Relaxed structures from a DFT study of Os on Mo's site at the top of the slip by 1/2[11-1] on (112) in Mo (Im-3m)

They can include metastable forms and reference structures, such as a clean host or a free molecule. Learned potentials proposed many of the starting structures, and made any amorphous part.

A guest at one site (Mo101Os), relaxed in r2SCAN with the slip held:
102
Lattice="0 -8.9119 0 8.1861 4.4559 0 0.6458 -2.228 22.0509" pbc="T T T"
Mo 0.911 -6.684 0.548
Mo 3.638 -6.683 0.546
Mo 0.91 -2.229 0.546
Mo 3.638 -2.229 0.547
Mo 6.366 -2.227 0.547
Mo 6.367 2.228 0.549
Mo 1.82 -4.455 1.834
Mo 4.549 -4.456 1.836
Mo 7.278 -4.456 1.835
Mo 1.819 -0.001 1.832
Mo 4.545 0 1.835
Mo 7.277 0 1.835
Mo 2.729 -6.683 3.125
Mo 2.729 -2.23 3.124
Mo 5.46 -2.23 3.124
Mo 8.183 -2.227 3.123
Mo 5.458 2.23 3.124
Mo 8.184 2.228 3.124
Mo 0.909 -8.912 4.418
Mo 0.908 -4.456 4.415
Mo 3.638 -4.456 4.417
Mo 6.367 -4.455 4.419
Mo 3.644 -0.001 4.396
Mo 6.363 0 4.41
Mo 1.82 -6.684 5.7
Mo 4.546 -6.683 5.703
Mo 1.819 -2.228 5.7
Mo 4.545 -2.228 5.703
Mo 7.28 -2.225 5.707
Mo 7.278 2.225 5.706
Mo 2.727 -4.457 6.987
Mo 5.468 -4.456 6.982
Mo 8.192 -4.456 6.976
Mo 2.726 0.001 6.956
Mo 5.449 0 6.979
Mo 8.182 0 6.968
Mo 0.911 -6.673 8.268
Mo 3.635 -6.684 8.259
Mo 0.914 -2.237 8.264
Mo 3.634 -2.229 8.259
Mo 6.368 -2.22 8.264
Mo 6.368 2.22 8.266
Os 1.86 -8.911 9.439
Mo 4.577 -4.454 9.541
Mo 7.252 0.002 9.538
Mo 1.816 -4.456 9.561
Mo 7.306 -4.458 9.563
Mo 4.475 -0.002 9.561
Mo 1.532 -6.758 11
Mo 4.306 -6.655 11.048
Mo 1.531 -2.155 10.998
Mo 7.017 -2.239 11.035
Mo 7.019 2.241 11.039
Mo 4.299 -2.258 11.05
Mo 2.474 -8.912 12.254
Mo 2.453 -4.458 12.314
Mo 5.191 -4.456 12.32
Mo 5.192 0 12.306
Mo 7.945 0 12.297
Mo 7.906 -4.455 12.355
Mo 0.651 -6.691 13.588
Mo 3.369 -6.686 13.588
Mo 6.104 -6.692 13.611
Mo 0.652 -2.222 13.588
Mo 3.369 -2.225 13.59
Mo 6.102 -2.22 13.61
Mo 1.559 -8.912 14.874
Mo 1.558 -4.456 14.865
Mo 4.285 -4.456 14.874
Mo 7.013 -4.456 14.878
Mo 4.274 0 14.863
Mo 7.017 0 14.867
Mo 2.464 -6.681 16.155
Mo 5.193 -6.685 16.157
Mo 2.465 -2.23 16.155
Mo 5.193 -2.227 16.157
Mo 7.924 -2.227 16.162
Mo 7.924 2.227 16.163
Mo 0.647 -8.911 17.445
Mo 3.376 -8.912 17.448
Mo 0.645 -4.456 17.446
Mo 3.374 -4.455 17.447
Mo 6.103 0 17.445
Mo 6.101 -4.456 17.451
Mo 1.556 -6.684 18.736
Mo 4.283 -6.685 18.737
Mo 7.014 -6.684 18.736
Mo 1.556 -2.227 18.737
Mo 4.284 -2.227 18.736
Mo 7.012 -2.228 18.736
Mo 2.464 -8.912 20.024
Mo 2.464 -4.456 20.025
Mo 5.193 -4.457 20.024
Mo 7.923 -4.456 20.026
Mo 5.195 0 20.025
Mo 7.924 0.001 20.023
Mo 0.645 -6.684 21.311
Mo 3.375 -6.684 21.311
Mo 6.103 -6.685 21.312
Mo 0.645 -2.228 21.311
Mo 3.375 -2.227 21.312
Mo 6.104 -2.227 21.311

A guest at one site (Mo101Os), relaxed in r2SCAN with the slip held:
102
Lattice="0 -8.9119 0 8.1861 4.4559 0 0.6458 -2.228 22.0509" pbc="T T T"
Mo 0.91 -6.684 0.546
Mo 3.636 -6.684 0.548
Mo 0.91 -2.228 0.546
Mo 3.638 -2.228 0.549
Mo 6.368 -2.228 0.548
Mo 6.367 2.228 0.547
Mo 1.819 -4.456 1.835
Mo 4.548 -4.455 1.835
Mo 7.276 -4.456 1.835
Mo 1.818 0 1.835
Mo 4.549 -0.001 1.835
Mo 7.277 0.001 1.835
Mo 2.732 -6.684 3.118
Mo 2.727 -2.228 3.125
Mo 5.461 -2.228 3.13
Mo 8.185 -2.228 3.126
Mo 5.453 2.228 3.121
Mo 8.185 2.228 3.124
Mo 0.909 -8.908 4.415
Mo 0.91 -4.46 4.415
Mo 3.638 -4.455 4.412
Mo 6.368 -4.457 4.417
Mo 3.637 -0.001 4.412
Mo 6.367 0.002 4.417
Mo 1.822 -6.684 5.688
Mo 4.547 -6.684 5.704
Mo 1.815 -2.228 5.703
Mo 4.545 -2.227 5.704
Mo 7.289 -2.228 5.709
Mo 7.27 2.228 5.69
Mo 2.724 -4.468 6.973
Mo 5.462 -4.455 6.97
Mo 8.186 -4.466 6.978
Mo 2.723 0.013 6.974
Mo 5.463 -0.001 6.97
Mo 8.185 0.009 6.978
Os 0.927 -6.684 8.209
Mo 3.635 -6.684 8.264
Mo 0.903 -2.228 8.263
Mo 3.632 -2.227 8.254
Mo 6.364 -2.228 8.263
Mo 6.368 2.227 8.272
Mo 1.838 -8.927 9.543
Mo 1.837 -4.44 9.538
Mo 4.526 -4.447 9.537
Mo 7.281 -4.411 9.515
Mo 4.524 -0.01 9.537
Mo 7.281 -0.044 9.519
Mo 1.541 -6.679 10.969
Mo 4.284 -6.684 11.031
Mo 4.291 -2.227 11.038
Mo 7.041 2.228 11.013
Mo 1.561 -2.232 11.052
Mo 6.986 -2.229 11.057
Mo 2.464 -8.908 12.302
Mo 2.463 -4.461 12.303
Mo 5.195 -4.464 12.318
Mo 7.923 -4.454 12.31
Mo 5.196 0.008 12.319
Mo 7.921 -0.001 12.313
Mo 0.647 -6.684 13.589
Mo 3.365 -6.684 13.59
Mo 6.107 -6.683 13.596
Mo 0.648 -2.228 13.604
Mo 3.379 -2.228 13.607
Mo 6.101 -2.228 13.608
Mo 1.554 -8.91 14.87
Mo 1.554 -4.457 14.871
Mo 4.283 -4.458 14.872
Mo 7.015 -4.456 14.873
Mo 4.283 0.002 14.872
Mo 7.015 -0.001 14.874
Mo 2.465 -6.684 16.157
Mo 5.194 -6.684 16.157
Mo 2.466 -2.228 16.16
Mo 5.194 -2.229 16.163
Mo 7.923 -2.228 16.16
Mo 7.921 2.228 16.16
Mo 0.646 -8.911 17.448
Mo 3.374 -8.911 17.448
Mo 0.646 -4.456 17.448
Mo 3.375 -4.457 17.45
Mo 6.103 -4.456 17.448
Mo 6.102 0.001 17.449
Mo 1.555 -6.684 18.738
Mo 4.283 -6.684 18.738
Mo 7.014 -6.684 18.738
Mo 1.555 -2.228 18.737
Mo 4.284 -2.228 18.738
Mo 7.013 -2.228 18.737
Mo 2.464 -8.912 20.026
Mo 2.465 -4.456 20.026
Mo 5.194 -4.457 20.026
Mo 7.923 -4.456 20.025
Mo 5.194 0 20.026
Mo 7.922 0 20.026
Mo 0.646 -6.684 21.313
Mo 3.375 -6.683 21.311
Mo 6.103 -6.684 21.313
Mo 0.646 -2.228 21.312
Mo 3.375 -2.229 21.311
Mo 6.102 -2.228 21.313

A guest at one site (Mo101Os), relaxed in r2SCAN with the slip held:
102
Lattice="0 -8.9119 0 8.1861 4.4559 0 0.6458 -2.228 22.0509" pbc="T T T"
Mo 0.909 -6.684 0.548
Mo 3.638 -6.683 0.548
Mo 0.909 -2.228 0.548
Mo 3.637 -2.229 0.547
Mo 6.368 -2.228 0.548
Mo 6.368 2.229 0.548
Mo 1.818 -4.456 1.834
Mo 4.547 -4.456 1.834
Mo 7.281 -4.456 1.844
Mo 1.818 0 1.835
Mo 4.55 0 1.828
Mo 7.273 0 1.832
Mo 2.729 -6.686 3.124
Mo 2.729 -2.226 3.125
Mo 5.456 -2.228 3.122
Mo 8.186 -2.229 3.127
Mo 5.457 2.228 3.122
Mo 8.186 2.229 3.127
Mo 0.925 -8.912 4.431
Mo 0.903 -4.455 4.403
Mo 3.637 -4.456 4.41
Mo 6.357 -4.456 4.422
Mo 3.642 0 4.397
Mo 6.365 0 4.412
Mo 1.821 -6.674 5.693
Mo 4.541 -6.704 5.705
Mo 1.822 -2.237 5.694
Mo 4.54 -2.208 5.705
Mo 7.282 -2.231 5.698
Mo 7.282 2.231 5.698
Mo 2.733 -4.456 6.961
Mo 5.448 -4.457 6.973
Mo 8.176 -4.456 6.967
Os 2.724 0.001 6.969
Mo 5.468 0 6.965
Mo 8.197 -0.001 6.972
Mo 0.92 -6.7 8.237
Mo 0.918 -2.211 8.238
Mo 3.636 -6.678 8.258
Mo 3.638 -2.235 8.258
Mo 6.357 -2.228 8.255
Mo 6.36 2.228 8.255
Mo 1.804 -8.913 9.543
Mo 1.841 -4.455 9.53
Mo 4.529 -4.458 9.547
Mo 7.294 -4.454 9.532
Mo 4.533 0.001 9.503
Mo 7.286 -0.001 9.526
Mo 1.549 -6.696 11.026
Mo 4.293 -6.691 11.025
Mo 1.551 -2.216 11.027
Mo 4.29 -2.222 11.025
Mo 7.011 -2.227 11.034
Mo 7.01 2.228 11.033
Mo 2.466 -8.912 12.316
Mo 2.466 -4.457 12.302
Mo 5.195 -4.456 12.324
Mo 7.922 -4.456 12.315
Mo 5.19 0.001 12.308
Mo 7.922 0 12.312
Mo 0.646 -6.684 13.602
Mo 3.373 -6.683 13.6
Mo 6.103 -6.684 13.603
Mo 0.646 -2.229 13.601
Mo 3.374 -2.228 13.6
Mo 6.103 -2.228 13.602
Mo 1.554 -8.911 14.875
Mo 1.556 -4.455 14.871
Mo 4.284 -4.456 14.873
Mo 7.014 -4.457 14.878
Mo 4.285 0 14.876
Mo 7.011 0 14.873
Mo 2.465 -6.684 16.161
Mo 5.193 -6.684 16.161
Mo 2.465 -2.228 16.161
Mo 5.194 -2.228 16.161
Mo 7.922 -2.227 16.161
Mo 7.923 2.227 16.161
Mo 0.646 -4.456 17.449
Mo 3.374 -4.456 17.45
Mo 6.103 -4.456 17.449
Mo 0.646 -8.912 17.45
Mo 3.374 -8.912 17.45
Mo 6.104 0 17.45
Mo 1.555 -6.684 18.738
Mo 4.284 -6.684 18.739
Mo 7.013 -6.684 18.739
Mo 1.555 -2.228 18.739
Mo 4.284 -2.228 18.739
Mo 7.013 -2.228 18.739
Mo 2.465 -8.912 20.028
Mo 2.465 -4.456 20.026
Mo 5.194 -4.457 20.026
Mo 7.922 -4.456 20.027
Mo 5.194 0.001 20.026
Mo 7.922 0 20.027
Mo 0.646 -6.684 21.313
Mo 3.375 -6.684 21.311
Mo 6.104 -6.684 21.315
Mo 0.646 -2.228 21.313
Mo 3.374 -2.228 21.312
Mo 6.102 -2.228 21.313

A guest at one site (Mo101Os), relaxed in r2SCAN with the slip held:
102
Lattice="0 -8.9119 0 8.1861 4.4559 0 0.6458 -2.228 22.0509" pbc="T T T"
Os 0.91 -6.684 0.544
Mo 3.649 -6.684 0.544
Mo 0.909 -2.228 0.545
Mo 3.629 -2.228 0.548
Mo 6.357 -2.228 0.546
Mo 6.376 2.228 0.543
Mo 4.541 -4.458 1.829
Mo 1.817 -4.447 1.836
Mo 7.285 -4.438 1.82
Mo 1.817 -0.01 1.836
Mo 4.541 0.002 1.828
Mo 7.285 -0.018 1.821
Mo 2.714 -6.684 3.097
Mo 2.733 -2.228 3.125
Mo 5.459 -2.227 3.115
Mo 8.182 -2.228 3.129
Mo 5.468 2.228 3.107
Mo 8.188 2.228 3.116
Mo 0.909 -8.91 4.403
Mo 0.909 -4.458 4.402
Mo 3.637 -4.456 4.401
Mo 6.368 -4.456 4.403
Mo 3.638 0 4.401
Mo 6.368 -0.001 4.403
Mo 1.82 -6.684 5.689
Mo 4.544 -6.684 5.68
Mo 1.819 -2.228 5.691
Mo 4.552 -2.228 5.692
Mo 7.275 -2.228 5.698
Mo 7.277 2.228 5.691
Mo 2.73 -4.457 6.961
Mo 5.456 -4.457 6.962
Mo 8.186 -4.456 6.962
Mo 2.73 0 6.961
Mo 5.456 0.001 6.962
Mo 8.187 0 6.962
Mo 3.638 -6.684 8.25
Mo 6.367 -2.228 8.25
Mo 6.367 2.228 8.248
Mo 0.911 -6.684 8.252
Mo 0.91 -2.228 8.252
Mo 3.637 -2.228 8.25
Mo 1.819 -8.912 9.532
Mo 1.819 -4.456 9.533
Mo 4.547 -4.456 9.532
Mo 7.276 -4.457 9.533
Mo 4.549 -0.002 9.532
Mo 7.276 0.002 9.532
Mo 1.554 -6.684 11.037
Mo 4.285 -6.683 11.034
Mo 1.556 -2.228 11.037
Mo 4.284 -2.229 11.035
Mo 7.012 -2.227 11.034
Mo 7.013 2.227 11.036
Mo 2.465 -8.911 12.318
Mo 2.465 -4.456 12.318
Mo 5.195 -4.456 12.318
Mo 7.922 -4.456 12.318
Mo 5.192 0 12.319
Mo 7.922 0 12.318
Mo 0.645 -6.684 13.607
Mo 3.375 -6.683 13.606
Mo 6.103 -6.684 13.607
Mo 0.645 -2.228 13.607
Mo 3.375 -2.229 13.607
Mo 6.103 -2.228 13.607
Mo 1.555 -8.912 14.878
Mo 1.556 -4.456 14.877
Mo 4.285 -4.456 14.881
Mo 7.013 -4.456 14.88
Mo 4.283 0 14.879
Mo 7.013 0 14.878
Mo 2.465 -6.683 16.166
Mo 5.194 -6.684 16.166
Mo 2.465 -2.228 16.166
Mo 5.194 -2.229 16.167
Mo 7.922 -2.228 16.166
Mo 7.922 2.228 16.166
Mo 3.376 -8.912 17.447
Mo 0.644 -8.912 17.455
Mo 0.645 -4.456 17.453
Mo 3.374 -4.456 17.454
Mo 6.108 -4.456 17.464
Mo 6.1 0 17.452
Mo 1.556 -6.687 18.744
Mo 4.283 -6.684 18.743
Mo 7.013 -6.684 18.746
Mo 1.556 -2.226 18.744
Mo 4.283 -2.227 18.743
Mo 7.013 -2.228 18.745
Mo 2.468 -8.912 20.016
Mo 2.464 -4.456 20.028
Mo 5.183 -4.456 20.039
Mo 7.937 -4.456 20.049
Mo 5.191 0 20.03
Mo 7.918 0 20.019
Mo 0.649 -6.674 21.306
Mo 3.366 -6.702 21.322
Mo 6.109 -6.683 21.314
Mo 0.649 -2.237 21.307
Mo 3.365 -2.21 21.322
Mo 6.11 -2.23 21.314

A guest at one site (Mo101Os), relaxed in r2SCAN with the slip held:
102
Lattice="0 -8.9119 0 8.1861 4.4559 0 0.6458 -2.228 22.0509" pbc="T T T"
Mo 3.632 -6.682 0.541
Mo 0.907 -2.218 0.549
Mo 3.632 -2.229 0.542
Mo 6.376 -2.21 0.534
Mo 6.376 2.21 0.534
Mo 0.907 -6.694 0.55
Mo 1.805 -4.456 1.808
Mo 4.558 -4.456 1.818
Mo 7.278 -4.456 1.828
Mo 1.823 0 1.838
Mo 4.55 0 1.827
Mo 7.273 0 1.841
Mo 2.728 -6.684 3.113
Mo 2.728 -2.228 3.113
Mo 5.458 -2.228 3.115
Mo 8.186 -2.226 3.114
Mo 5.458 2.228 3.115
Mo 8.186 2.226 3.114
Mo 0.91 -8.912 4.405
Mo 0.91 -4.456 4.403
Mo 3.634 -4.455 4.394
Mo 6.368 -4.456 4.404
Mo 3.642 0 4.406
Mo 6.366 0 4.41
Mo 1.82 -6.684 5.69
Mo 4.547 -6.683 5.69
Mo 1.82 -2.228 5.69
Mo 4.547 -2.229 5.691
Mo 7.276 -2.229 5.691
Mo 7.277 2.228 5.691
Mo 2.729 -4.456 6.962
Mo 5.456 -4.456 6.96
Mo 8.186 -4.456 6.964
Mo 2.728 0 6.963
Mo 5.459 0 6.962
Mo 8.186 0 6.963
Mo 0.91 -6.684 8.251
Mo 3.639 -6.684 8.251
Mo 0.91 -2.228 8.251
Mo 3.637 -2.228 8.251
Mo 6.367 -2.229 8.252
Mo 6.367 2.229 8.252
Mo 1.821 -8.911 9.534
Mo 1.819 -4.456 9.534
Mo 4.546 -4.456 9.533
Mo 7.276 -4.456 9.534
Mo 4.548 0 9.532
Mo 7.277 0 9.533
Mo 1.554 -6.684 11.037
Mo 4.284 -6.684 11.038
Mo 1.556 -2.228 11.036
Mo 4.286 -2.228 11.037
Mo 7.013 -2.227 11.037
Mo 7.011 2.227 11.037
Mo 2.465 -8.913 12.319
Mo 2.465 -4.455 12.318
Mo 5.194 -4.456 12.319
Mo 7.922 -4.456 12.319
Mo 5.193 0 12.32
Mo 7.922 0 12.319
Mo 0.646 -6.684 13.607
Mo 3.373 -6.684 13.608
Mo 6.104 -6.684 13.607
Mo 0.646 -2.228 13.606
Mo 3.376 -2.228 13.61
Mo 6.103 -2.227 13.609
Mo 1.555 -8.912 14.879
Mo 1.555 -4.455 14.879
Mo 4.285 -4.455 14.88
Mo 7.012 -4.456 14.88
Mo 4.285 0 14.88
Mo 7.012 0 14.88
Mo 2.466 -6.684 16.16
Mo 5.19 -6.684 16.165
Mo 2.464 -2.228 16.166
Mo 5.198 -2.229 16.176
Mo 7.922 -2.228 16.168
Mo 7.921 2.228 16.165
Mo 0.646 -8.91 17.456
Mo 3.374 -8.912 17.455
Mo 0.646 -4.458 17.456
Mo 3.374 -4.456 17.455
Mo 6.104 -4.456 17.457
Mo 6.103 0 17.457
Mo 1.559 -6.684 18.73
Mo 4.282 -6.684 18.743
Mo 7.009 -6.684 18.733
Mo 1.554 -2.228 18.742
Mo 4.273 -2.228 18.752
Mo 7.027 -2.228 18.762
Mo 2.456 -8.894 20.036
Mo 2.456 -4.474 20.036
Mo 5.2 -4.455 20.028
Mo 7.925 -4.466 20.021
Mo 5.2 -0.002 20.029
Mo 7.925 0.01 20.02
Os 0.646 -6.684 21.311
Mo 3.384 -6.684 21.31
Mo 6.112 -6.684 21.308
Mo 0.646 -2.228 21.311
Mo 3.366 -2.228 21.313
Mo 6.093 -2.228 21.311
